Relaxed point defects in AgCuHgSnTe4 (I-4)

Each is one defect in a periodic cell, named by the atoms that it adds and removes. Nearby atoms may have rearranged, and its site needn't be the most stable one. Unless it was free, the lattice is the bulk crystal's, which may come from another functional.

One interstitial Fe atom (Ag6Cu6FeHg6Sn6Te24, atomic moments summing to 2.2 μB), relaxed in r2SCAN:
49
Lattice="3.2039 -9.6116 -6.245 3.2039 9.6116 -6.245 9.6116 -3.2039 6.245" pbc="T T T"
Hg 6.473 -3.105 -9.282
Hg 6.341 3.195 -9.342
Te 4.906 -4.911 -7.648
Te 8.011 -1.493 -7.624
Te 4.906 1.45 -7.634
Cu 6.411 -6.418 -6.22
Ag 3.226 -3.214 -6.229
Cu 6.478 0.014 -6.217
Ag 9.594 3.211 -6.247
Ag 9.675 -3.203 -6.143
Te 4.826 4.951 -5.065
Te 14.378 -4.849 -5.033
Te 4.972 -1.55 -4.858
Te 4.906 -7.931 -4.792
Te 7.909 -4.874 -4.812
Te 11.375 -1.505 -4.78
Te 7.901 1.587 -4.787
Hg 9.426 -0.185 -3.268
Hg 3.353 0.067 -3.165
Sn 6.418 -9.624 -3.149
Hg 9.595 -6.386 -3.05
Sn 12.837 -3.279 -3.108
Sn 6.412 -3.217 -3.118
Sn 6.349 3.311 -3.118
Hg 9.619 6.355 -3.082
Te 1.733 -1.617 -1.537
Te 11.156 1.69 -1.516
Te 11.128 -11.078 -1.426
Te 8.038 -8.126 -1.416
Te 4.731 -4.702 -1.44
Te 11.128 -4.707 -1.35
Te 8.03 -1.714 -1.369
Te 4.762 1.721 -1.371
Te 8.107 4.708 -1.349
Cu 3.222 -3.115 -0.133
Ag 12.768 -0.148 -0.062
Ag 0.111 0.091 -0.137
Cu 9.596 -9.589 -0.024
Cu 9.578 -3.199 0.004
Cu 9.598 3.135 -0.027
Ag 6.391 0.005 0.068
Fe 11.932 2.329 0.854
Te 11.108 -8.084 1.392
Te 8.099 -4.743 1.403
Te 4.688 -1.714 1.432
Te 11.066 -1.691 1.446
Te 8.114 1.667 1.466
Sn 9.663 -6.365 3.074
Sn 9.625 0.008 3.151

One interstitial Fe atom (Ag6Cu6FeHg6Sn6Te24, charge -2), loosely relaxed in r2SCAN:
49
Lattice="3.2039 -9.6116 -6.245 3.2039 9.6116 -6.245 9.6116 -3.2039 6.245" pbc="T T T"
Sn 9.577 -0.026 -9.278
Hg 6.421 -3.402 -9.245
Hg 6.348 3.26 -9.177
Te 7.942 -1.571 -7.6
Te 4.811 1.463 -7.594
Te 4.798 -4.908 -7.493
Ag 9.758 -3.261 -6.286
Cu 6.423 -0.015 -6.253
Cu 12.804 -0.054 -6.163
Cu 6.336 6.388 -6.221
Cu 6.159 -6.534 -6.144
Ag 15.922 -3.301 -6.134
Ag 3.188 -3.123 -6.101
Te 8.231 -5.295 -5.232
Te 7.957 1.515 -4.874
Te 4.919 4.806 -4.804
Te 4.77 -8.014 -4.666
Te 14.275 -5.024 -4.713
Te 5.05 -1.575 -4.746
Te 11.308 -1.56 -4.715
Sn 6.662 -3.454 -3.256
Hg 3.222 -0.188 -3.214
Sn 12.817 -3.275 -3.076
Sn 6.512 3.184 -3.138
Hg 9.669 -6.5 -3.013
Hg 9.524 -0.034 -3.039
Sn 12.792 3.182 -3.047
Te 8.375 5.035 -1.643
Te 4.739 -4.623 -1.388
Te 1.631 -1.7 -1.358
Te 11.07 1.734 -1.357
Te 4.649 1.857 -1.429
Te 11.238 -11.052 -1.328
Te 8.043 -8.174 -1.307
Te 11.119 -4.678 -1.344
Te 8.046 -1.735 -1.347
Fe 6.716 3.49 -0.635
Ag 6.189 -0.09 -0.239
Cu 9.477 3.345 -0.098
Ag 6.396 -6.336 -0.024
Cu 9.679 -3.092 0.09
Ag 12.73 -0.007 0.058
Te 7.74 1.866 0.979
Te 8.198 -4.759 1.385
Te 4.606 -1.643 1.408
Te 11.079 -8.079 1.482
Te 11.144 -1.653 1.619
Hg 6.79 -2.758 2.807
Sn 9.508 0.248 3.04

One interstitial Fe atom (Ag6Cu6FeHg6Sn6Te24, charge -4, atomic moments summing to 2.2 μB), loosely relaxed in r2SCAN:
49
Lattice="3.2039 -9.6116 -6.245 3.2039 9.6116 -6.245 9.6116 -3.2039 6.245" pbc="T T T"
Sn 9.533 -0.141 -9.362
Hg 6.281 3.144 -9.412
Hg 6.064 -3.429 -9.344
Te 7.758 -1.625 -7.741
Te 4.849 1.529 -7.615
Te 4.99 -5.08 -7.265
Cu 6.434 0.029 -6.291
Ag 9.563 -3.109 -6.217
Ag 9.584 3.252 -6.208
Ag 3.329 -3.193 -6.083
Cu 6.659 -6.461 -5.979
Ag 3.204 3.112 -5.98
Te 14.37 -4.849 -5.219
Te 11.394 -1.506 -4.884
Te 4.969 -7.951 -4.788
Te 7.936 1.515 -4.811
Te 4.937 4.885 -4.831
Te 5.055 -1.521 -4.744
Te 8.133 -4.889 -4.62
Sn 12.871 -3.309 -3.193
Hg 9.646 -0.096 -3.15
Sn 6.413 3.22 -3.182
Sn 6.463 -3.282 -3.09
Sn 12.57 2.945 -2.991
Hg 3.312 -0.2 -2.923
Hg 9.671 -6.567 -2.766
Te 7.99 5.054 -1.762
Te 11.298 -10.911 -1.655
Te 4.694 -4.755 -1.49
Te 1.661 -1.842 -1.437
Te 8.119 -1.764 -1.401
Te 4.768 1.737 -1.44
Te 7.935 -8.238 -1.333
Te 11.254 -4.781 -1.307
Te 10.773 1.361 -0.976
Ag 0.174 0.199 -0.311
Cu 9.254 3.532 -0.325
Cu 9.721 -9.621 -0.096
Ag 6.488 0.004 -0.08
Cu 3.246 -3.239 -0.007
Cu 9.717 -3.221 -0.029
Te 8.191 -4.758 1.321
Te 4.714 -1.624 1.335
Te 7.748 2.054 1.255
Te 11.145 -8.085 1.378
Fe 10.445 2.316 1.43
Te 11.271 -1.961 1.566
Hg 6.707 -3.013 2.857
Sn 10.016 0.203 2.953

One interstitial Fe atom (Ag6Cu6FeHg6Sn6Te24, charge -3, atomic moments summing to 1.5 μB), loosely relaxed in r2SCAN:
49
Lattice="3.2039 -9.6116 -6.245 3.2039 9.6116 -6.245 9.6116 -3.2039 6.245" pbc="T T T"
Hg 6.109 -3.42 -9.378
Sn 9.552 -0.119 -9.347
Hg 6.299 3.128 -9.339
Te 7.721 -1.554 -7.758
Te 4.793 1.613 -7.525
Te 5.014 -5 -7.281
Cu 6.387 0.064 -6.259
Ag 9.479 -3.083 -6.244
Ag 9.594 3.203 -6.23
Ag 3.284 -3.195 -6.073
Cu 6.604 -6.482 -5.996
Te 14.374 -4.911 -5.189
Te 11.362 -1.539 -4.918
Te 4.94 -7.971 -4.767
Te 7.946 1.492 -4.799
Te 4.93 4.873 -4.828
Te 8.118 -4.918 -4.669
Te 5.05 -1.547 -4.741
Sn 12.915 -3.252 -3.172
Hg 9.634 -0.168 -3.178
Sn 6.411 3.196 -3.178
Sn 6.49 -3.299 -3.098
Sn 12.732 3.015 -3.01
Hg 9.718 -6.482 -2.863
Hg 3.369 -0.157 -2.946
Te 7.937 5.039 -1.722
Te 11.293 -10.924 -1.622
Te 4.722 -4.742 -1.454
Te 8 -8.191 -1.395
Te 1.705 -1.779 -1.411
Te 8.136 -1.804 -1.37
Te 4.783 1.729 -1.399
Te 11.279 -4.754 -1.338
Te 10.816 1.547 -1.214
Cu 9.222 3.545 -0.281
Cu 9.683 -9.629 -0.102
Ag 6.462 -0.045 -0.096
Cu 9.705 -3.283 0.018
Cu 3.24 -3.238 0.003
Ag 12.645 0.05 0.258
Te 7.838 1.927 1.25
Fe 10.507 2.224 1.329
Te 11.133 -8.131 1.389
Te 8.182 -4.826 1.379
Te 4.71 -1.644 1.364
Te 11.279 -1.974 1.548
Hg 6.677 -3.054 2.932
Sn 10.025 0.177 2.978
Ag 9.733 -3.041 5.992

One interstitial Fe atom (Ag6Cu6FeHg6Sn6Te24, charge -1, atomic moments summing to 2.9 μB), loosely relaxed in r2SCAN:
49
Lattice="3.2039 -9.6116 -6.245 3.2039 9.6116 -6.245 9.6116 -3.2039 6.245" pbc="T T T"
Hg 6.305 3.159 -9.329
Hg 6.457 -3.167 -9.199
Te 4.885 -4.927 -7.584
Te 8.025 -1.502 -7.621
Te 4.88 1.427 -7.643
Cu 6.423 -6.431 -6.204
Ag 3.22 -3.174 -6.221
Cu 6.487 0.015 -6.24
Ag 9.682 -3.199 -6.124
Te 14.542 -4.887 -4.962
Te 4.791 5.088 -5.032
Te 4.989 -1.541 -4.861
Te 4.899 -7.93 -4.786
Te 7.909 -4.87 -4.807
Te 11.353 -1.458 -4.806
Te 7.954 1.534 -4.814
Hg 9.357 -0.279 -3.308
Sn 6.411 -9.642 -3.16
Sn 12.801 -3.298 -3.174
Hg 3.4 0.099 -3.164
Sn 6.358 3.28 -3.167
Sn 6.406 -3.22 -3.106
Hg 9.615 -6.337 -3.03
Hg 9.567 6.294 -3.037
Te 11.056 1.628 -1.651
Te 1.728 -1.595 -1.584
Te 8.046 -8.108 -1.462
Te 11.104 -11.081 -1.439
Te 4.705 -4.709 -1.442
Te 11.105 -4.676 -1.311
Te 8.011 -1.727 -1.327
Te 4.777 1.694 -1.326
Te 8.094 4.679 -1.298
Cu 3.22 -3.076 -0.168
Ag 0.116 0.111 -0.169
Cu 9.594 -9.562 -0.051
Ag 12.806 -0.124 -0.068
Ag 6.394 -6.4 -0.026
Cu 9.657 3.169 -0.021
Cu 9.565 -3.181 0.06
Ag 6.424 0.027 0.139
Fe 11.952 2.325 0.701
Te 11.113 -8.079 1.388
Te 8.079 -4.751 1.43
Te 4.702 -1.728 1.437
Te 11.086 -1.661 1.449
Te 8.154 1.716 1.482
Sn 9.638 -6.395 3.086
Sn 9.625 0.015 3.161

One interstitial Fe atom (Ag6Cu6FeHg6Sn6Te24, charge +1, atomic moments summing to 2.9 μB), loosely relaxed in r2SCAN:
49
Lattice="3.2039 -9.6116 -6.245 3.2039 9.6116 -6.245 9.6116 -3.2039 6.245" pbc="T T T"
Hg 6.379 3.181 -9.343
Hg 6.496 -3.087 -9.191
Te 4.873 -4.918 -7.659
Te 4.88 1.451 -7.65
Te 8.024 -1.451 -7.59
Cu 6.407 -6.409 -6.246
Ag 3.209 -3.219 -6.224
Ag 9.678 -3.224 -6.17
Cu 6.433 0.024 -6.212
Te 14.355 -4.794 -4.97
Te 4.864 4.91 -4.995
Te 4.914 -7.929 -4.81
Te 7.9 -4.871 -4.829
Te 4.956 -1.564 -4.849
Te 11.377 -1.529 -4.799
Te 7.871 1.606 -4.807
Hg 9.403 -0.199 -3.273
Sn 6.429 -9.609 -3.155
Hg 3.324 0.052 -3.175
Hg 9.602 -6.395 -3.103
Sn 12.816 -3.254 -3.097
Sn 6.401 -3.234 -3.118
Sn 6.354 3.283 -3.104
Hg 9.61 6.386 -3.098
Te 11.155 1.691 -1.55
Te 1.724 -1.636 -1.499
Te 11.124 -11.075 -1.432
Te 8.056 -8.118 -1.424
Te 4.734 -4.713 -1.424
Te 11.142 -4.717 -1.388
Te 8.029 -1.739 -1.373
Te 4.754 1.729 -1.397
Te 8.099 4.695 -1.388
Cu 3.221 -3.143 -0.109
Ag 12.767 -0.095 -0.065
Ag 0.095 0.101 -0.135
Cu 9.597 -9.586 -0.023
Ag 6.412 -6.404 -0.005
Cu 9.594 -3.223 -0.01
Ag 6.404 0.016 0.04
Cu 9.664 3.167 -0.045
Fe 11.904 2.315 1.013
Te 11.11 -8.095 1.411
Te 8.11 -4.749 1.416
Te 4.691 -1.696 1.413
Te 11.078 -1.696 1.422
Te 8.149 1.677 1.424
Sn 9.686 -6.358 3.076
Sn 9.615 -0.01 3.126

One interstitial Fe atom (Ag6Cu6FeHg6Sn6Te24, charge +3, atomic moments summing to 4.5 μB), loosely relaxed in r2SCAN:
49
Lattice="3.2039 -9.6116 -6.245 3.2039 9.6116 -6.245 9.6116 -3.2039 6.245" pbc="T T T"
Hg 6.403 -3.197 -9.422
Sn 9.365 -0.002 -9.413
Hg 6.328 3.246 -9.382
Te 4.867 1.52 -7.677
Te 4.899 -4.869 -7.64
Te 7.871 -1.521 -7.642
Cu 6.388 -6.45 -6.313
Cu 6.367 0.008 -6.28
Ag 3.249 3.247 -6.254
Ag 3.214 -3.232 -6.198
Ag 9.558 -3.17 -6.212
Ag 9.56 3.251 -6.168
Ag 3.191 9.485 -6.18
Te 4.815 -7.901 -4.915
Te 7.807 -4.85 -4.891
Te 4.911 -1.536 -4.852
Te 11.31 -1.525 -4.882
Te 7.897 1.498 -4.867
Te 14.211 -4.928 -4.838
Te 4.956 4.893 -4.828
Fe 9.601 -9.634 -3.208
Sn 12.836 -3.141 -3.168
Sn 6.389 3.144 -3.162
Hg 9.592 -6.017 -3.126
Sn 6.391 -3.161 -3.129
Hg 3.227 -0.036 -3.139
Hg 9.604 -0.004 -3.149
Sn 12.817 3.138 -3.102
Hg 9.636 5.932 -3.101
Te 11.102 -11.128 -1.57
Te 8.06 -8.126 -1.596
Te 4.759 -4.71 -1.462
Te 11.243 -4.646 -1.386
Te 1.666 -1.711 -1.438
Te 8.078 -1.704 -1.426
Te 4.744 1.675 -1.432
Te 11.116 1.671 -1.411
Te 7.94 4.634 -1.344
Cu 9.575 -9.623 -0.128
Cu 3.217 -3.227 -0.054
Cu 9.648 -3.168 -0.054
Ag 6.385 -0.039 0.018
Cu 9.55 3.158 -0.046
Te 8.224 -4.794 1.347
Te 11.049 -8.089 1.35
Te 11.177 -1.688 1.355
Te 4.74 -1.666 1.582
Te 8.04 1.588 1.581
Sn 9.821 -0.043 3.116

One interstitial Co atom (Ag6CoCu6Hg6Sn6Te24, charge +3), loosely relaxed in r2SCAN:
49
Lattice="3.2039 -9.6116 -6.245 3.2039 9.6116 -6.245 9.6116 -3.2039 6.245" pbc="T T T"
Hg 6.325 -3.197 -9.429
Hg 6.335 3.226 -9.374
Sn 9.251 0.025 -9.311
Te 4.869 1.516 -7.67
Te 4.957 -4.878 -7.594
Te 7.778 -1.572 -7.609
Cu 6.188 6.04 -6.631
Cu 6.479 -6.409 -6.256
Ag 9.573 -3.148 -6.257
Ag 3.246 -3.195 -6.244
Cu 6.359 0.022 -6.243
Cu 12.76 0.073 -6.168
Ag 3.251 3.248 -6.247
Ag 9.668 3.218 -6.127
Ag 3.462 9.294 -5.924
Te 4.843 -7.854 -4.908
Te 14.221 -4.883 -4.873
Te 11.304 -1.539 -4.864
Te 7.916 1.511 -4.88
Te 7.912 -4.844 -4.831
Te 4.923 -1.544 -4.827
Te 4.932 4.898 -4.806
Co 9.609 -9.082 -3.38
Hg 3.297 0.016 -3.158
Hg 9.616 0.007 -3.162
Sn 6.418 3.167 -3.172
Hg 9.645 -6.26 -3.143
Sn 6.431 -3.166 -3.12
Sn 12.828 -3.151 -3.148
Sn 12.821 3.173 -3.105
Hg 9.631 6.049 -3.083
Te 10.788 -10.669 -1.883
Te 8.038 -8.204 -1.566
Te 4.862 -4.803 -1.472
Te 1.72 -1.708 -1.483
Te 11.214 -4.688 -1.427
Te 8.126 -1.703 -1.418
Te 4.777 1.708 -1.423
Te 11.144 1.687 -1.431
Te 7.967 4.663 -1.367
Cu 9.682 -3.195 -0.055
Ag 6.529 0.06 -0.058
Cu 9.599 3.198 -0.098
Te 11.209 -1.708 1.344
Te 11.111 -8.028 1.386
Te 8.226 -4.737 1.391
Te 8.253 1.625 1.49
Te 4.999 -1.255 1.861
Sn 9.911 -0.032 3.126

One interstitial Co atom (Ag6CoCu6Hg6Sn6Te24, charge +1, atomic moments summing to 1.9 μB), loosely relaxed in r2SCAN:
49
Lattice="3.2039 -9.6116 -6.245 3.2039 9.6116 -6.245 9.6116 -3.2039 6.245" pbc="T T T"
Hg 6.41 -3.184 -9.343
Te 7.957 -1.469 -7.658
Te 4.866 1.527 -7.677
Te 4.874 -4.844 -7.57
Ag 9.644 -3.197 -6.272
Cu 6.411 0.041 -6.286
Cu 6.398 -6.362 -6.191
Ag 3.188 -3.158 -6.151
Ag 16.003 -3.203 -6.22
Te 7.893 1.573 -4.864
Te 4.916 -7.943 -4.825
Te 14.286 -4.892 -4.836
Te 7.911 -4.819 -4.829
Te 4.945 -1.493 -4.842
Te 11.339 -1.535 -4.848
Te 4.909 4.891 -4.824
Hg 9.519 -0.072 -3.216
Sn 6.409 -9.603 -3.13
Hg 3.227 -6.392 -3.121
Sn 6.386 -3.19 -3.132
Sn 12.835 -3.182 -3.144
Sn 6.435 3.237 -3.137
Hg 9.494 -6.235 -2.951
Hg 3.356 -0.007 -3.029
Te 11.096 1.684 -1.494
Te 11.132 -11.099 -1.401
Te 8.058 -8.117 -1.399
Te 4.733 -4.665 -1.417
Te 11.195 -4.638 -1.385
Te 1.668 -1.662 -1.419
Te 8.031 -1.699 -1.42
Te 4.75 1.813 -1.397
Te 8.111 4.703 -1.425
Cu 9.615 -9.591 -0.002
Ag 6.418 -6.363 -0.01
Cu 3.176 -3.181 -0.018
Cu 9.592 -3.172 -0.039
Ag 6.361 0.016 -0.018
Ag 12.8 0.016 -0.006
Cu 9.58 3.123 -0.004
Co 10.319 0.769 0.92
Te 11.098 -8.069 1.425
Te 8.132 -4.714 1.4
Te 4.677 -1.662 1.412
Te 11.099 -1.699 1.44
Te 7.985 1.719 1.466
Sn 9.652 -6.356 3.098
Hg 6.404 -3.193 3.089
Sn 9.628 0.035 3.27

One interstitial Co atom (Ag6CoCu6Hg6Sn6Te24, charge -1), loosely relaxed in r2SCAN:
49
Lattice="3.2039 -9.6116 -6.245 3.2039 9.6116 -6.245 9.6116 -3.2039 6.245" pbc="T T T"
Hg 6.428 -3.29 -9.391
Te 5.052 1.427 -7.847
Te 4.866 -4.948 -7.688
Te 8.027 -1.574 -7.707
Cu 6.391 -6.426 -6.263
Ag 9.706 -3.342 -6.324
Cu 6.497 -0.046 -6.327
Ag 3.599 3.086 -6.264
Te 4.903 -1.532 -4.986
Te 4.92 -7.971 -4.86
Te 14.334 -4.961 -4.877
Te 7.787 -4.759 -4.892
Te 11.369 -1.622 -4.903
Te 7.949 1.504 -4.868
Te 5.057 4.922 -4.854
Te 11.083 -7.593 -4.502
Sn 6.421 -9.621 -3.163
Hg 3.26 -6.246 -3.239
Sn 12.873 -3.251 -3.18
Hg 9.662 -0.078 -3.195
Sn 6.503 3.202 -3.163
Sn 6.543 -2.897 -3.03
Hg 3.52 -0.207 -2.986
Sn 12.609 3.111 -2.971
Hg 9.06 -6.03 -2.8
Te 4.776 -4.607 -1.526
Te 1.656 -1.658 -1.505
Te 8.233 4.631 -1.492
Te 11.145 -11.083 -1.395
Te 11.206 -4.732 -1.446
Te 4.789 1.778 -1.444
Te 7.986 -8.155 -1.325
Te 8.385 -1.39 -0.998
Te 11.012 1.317 -1.033
Cu 3.263 -3.103 -0.105
Cu 9.626 -9.6 0.019
Ag 12.807 -6.493 0.003
Ag 6.359 -6.29 0.009
Cu 9.798 -3.264 0.03
Ag 12.802 6.378 -0.023
Cu 9.528 3.042 0.095
Ag 6.475 0.235 0.174
Co 9.321 0.365 0.58
Te 11.084 -1.435 1.262
Te 11.028 -8.016 1.427
Te 8.203 -4.718 1.363
Te 4.761 -1.624 1.384
Hg 6.532 -3.185 3.039
Sn 9.526 0.046 3.112

One interstitial Co atom (Ag6CoCu6Hg6Sn6Te24, atomic moments summing to 2.6 μB), loosely relaxed in r2SCAN:
49
Lattice="3.2039 -9.6116 -6.245 3.2039 9.6116 -6.245 9.6116 -3.2039 6.245" pbc="T T T"
Ag 6.411 -0.009 -12.477
Hg 6.411 -3.202 -9.349
Te 7.957 -1.474 -7.658
Te 4.867 1.542 -7.685
Te 4.93 -4.827 -7.528
Ag 9.658 -3.2 -6.271
Cu 6.416 0.054 -6.294
Cu 6.437 -6.364 -6.157
Ag 3.223 -3.115 -6.169
Ag 3.177 3.183 -6.183
Te 7.896 1.587 -4.869
Te 4.924 -7.944 -4.821
Te 14.296 -4.895 -4.84
Te 7.943 -4.818 -4.79
Te 4.961 -1.463 -4.819
Te 11.339 -1.52 -4.842
Te 4.915 4.897 -4.844
Hg 3.192 -6.376 -3.17
Hg 9.527 -0.042 -3.207
Sn 6.411 -9.613 -3.132
Sn 6.39 -3.182 -3.128
Sn 12.842 -3.179 -3.149
Sn 6.453 3.265 -3.137
Hg 3.347 0.003 -2.986
Hg 9.528 -6.278 -2.915
Te 4.708 -4.665 -1.455
Te 11.132 -11.129 -1.416
Te 8.046 -8.135 -1.383
Te 11.198 -4.622 -1.383
Te 1.684 -1.652 -1.445
Te 8.027 -1.667 -1.436
Te 11.017 1.603 -1.394
Te 4.765 1.836 -1.407
Te 8.145 4.73 -1.439
Cu 9.591 -3.141 -0.071
Cu 9.631 -9.61 -0.018
Ag 6.396 -6.35 -0.038
Cu 3.177 -3.173 -0.037
Ag 6.33 0.008 -0.028
Cu 9.54 3.131 0.047
Co 10.212 0.692 0.939
Te 8.129 -4.697 1.326
Te 11.138 -8.067 1.357
Te 4.677 -1.672 1.412
Te 11.091 -1.736 1.466
Te 7.915 1.737 1.452
Hg 6.452 -3.208 3.036
Sn 9.604 -6.402 3.097
Sn 9.64 0.055 3.317

One interstitial Co atom (Ag6CoCu6Hg6Sn6Te24, charge +2, atomic moments summing to 2.7 μB), loosely relaxed in r2SCAN:
49
Lattice="3.2039 -9.6116 -6.245 3.2039 9.6116 -6.245 9.6116 -3.2039 6.245" pbc="T T T"
Ag 6.387 0.003 -12.449
Hg 6.426 -3.165 -9.356
Te 7.96 -1.468 -7.656
Te 4.874 1.52 -7.673
Te 4.9 -4.834 -7.569
Ag 9.646 -3.198 -6.278
Cu 6.41 0.033 -6.285
Cu 6.397 -6.374 -6.19
Ag 3.183 -3.179 -6.166
Te 4.935 -1.502 -4.853
Te 7.895 1.566 -4.87
Te 4.916 -7.944 -4.814
Te 14.283 -4.889 -4.827
Te 7.897 -4.805 -4.841
Te 11.335 -1.544 -4.846
Te 4.908 4.893 -4.829
Hg 9.474 -0.123 -3.236
Sn 6.414 -9.598 -3.121
Hg 3.238 -6.381 -3.121
Sn 6.365 -3.193 -3.122
Sn 12.82 -3.184 -3.127
Sn 6.433 3.23 -3.143
Hg 9.453 -6.212 -2.957
Hg 3.369 -0.008 -3.046
Te 11.064 1.681 -1.544
Te 11.13 -11.103 -1.381
Te 8.078 -8.118 -1.401
Te 4.73 -4.672 -1.401
Te 11.176 -4.649 -1.373
Te 8.017 -1.714 -1.403
Te 1.69 -1.63 -1.393
Te 4.749 1.808 -1.398
Te 8.109 4.707 -1.434
Cu 9.612 -9.599 0.01
Ag 6.42 -6.376 -0.021
Cu 3.181 -3.176 -0.013
Cu 9.582 -3.181 -0.014
Ag 6.346 0.013 -0.01
Ag 12.831 0.011 -0.034
Cu 9.574 3.159 -0.019
Co 10.362 0.822 0.818
Te 11.098 -8.081 1.438
Te 8.136 -4.749 1.427
Te 4.68 -1.666 1.427
Te 11.046 -1.641 1.448
Te 8.03 1.678 1.461
Sn 9.7 -6.339 3.122
Hg 6.425 -3.181 3.085
Sn 9.625 0.047 3.303
